Relaxed crystal structures

In2Ge2S5 (P-3m1), relaxed in r2SCAN+rVV10:
{"group": "P-3m1", "cell": {"a": 3.812, "c": 15.15}, "sites": [["In", "2c", 0, 0, 0.3202], ["Ge", "2d", "1/3", "2/3", 0.1019], ["S", "1a", 0, 0, 0], ["S", "2d", "1/3", "2/3", 0.4004], ["S", "2d", "1/3", "2/3", 0.7974]]}

Tl2Ge3S4 (P-3m1), relaxed in r2SCAN+rVV10:
{"group": "P-3m1", "cell": {"a": 3.855, "c": 15.78}, "sites": [["Ge", "1a", 0, 0, 0], ["S", "2d", "1/3", "2/3", 0.0961], ["Ge", "2d", "1/3", "2/3", 0.8076], ["S", "2c", 0, 0, 0.2865], ["Tl", "2d", "1/3", "2/3", 0.4032]]}

GeS2 (P-3m1), relaxed in r2SCAN+rVV10:
{"group": "P-3m1", "cell": {"a": 3.411, "c": 17.793}, "sites": [["Ge", "1a", 0, 0, 0], ["Ge", "2d", "1/3", "2/3", 0.6682], ["S", "2d", "1/3", "2/3", 0.0775], ["S", "2c", 0, 0, 0.2542], ["S", "2d", "1/3", "2/3", 0.4093]]}

Ge2As2S5 (P-3m1), relaxed in r2SCAN+rVV10:
{"group": "P-3m1", "cell": {"a": 3.685, "c": 15.236}, "sites": [["As", "2c", 0, 0, 0.3189], ["Ge", "2d", "1/3", "2/3", 0.1056], ["S", "1a", 0, 0, 0], ["S", "2d", "1/3", "2/3", 0.4043], ["S", "2d", "1/3", "2/3", 0.7925]]}

Sc2Ge2S5 (P-3m1), relaxed in r2SCAN+rVV10:
{"group": "P-3m1", "cell": {"a": 3.759, "c": 15.166}, "sites": [["Sc", "2c", 0, 0, 0.32], ["Ge", "2d", "1/3", "2/3", 0.1028], ["S", "1a", 0, 0, 0], ["S", "2d", "1/3", "2/3", 0.3982], ["S", "2d", "1/3", "2/3", 0.7922]]}
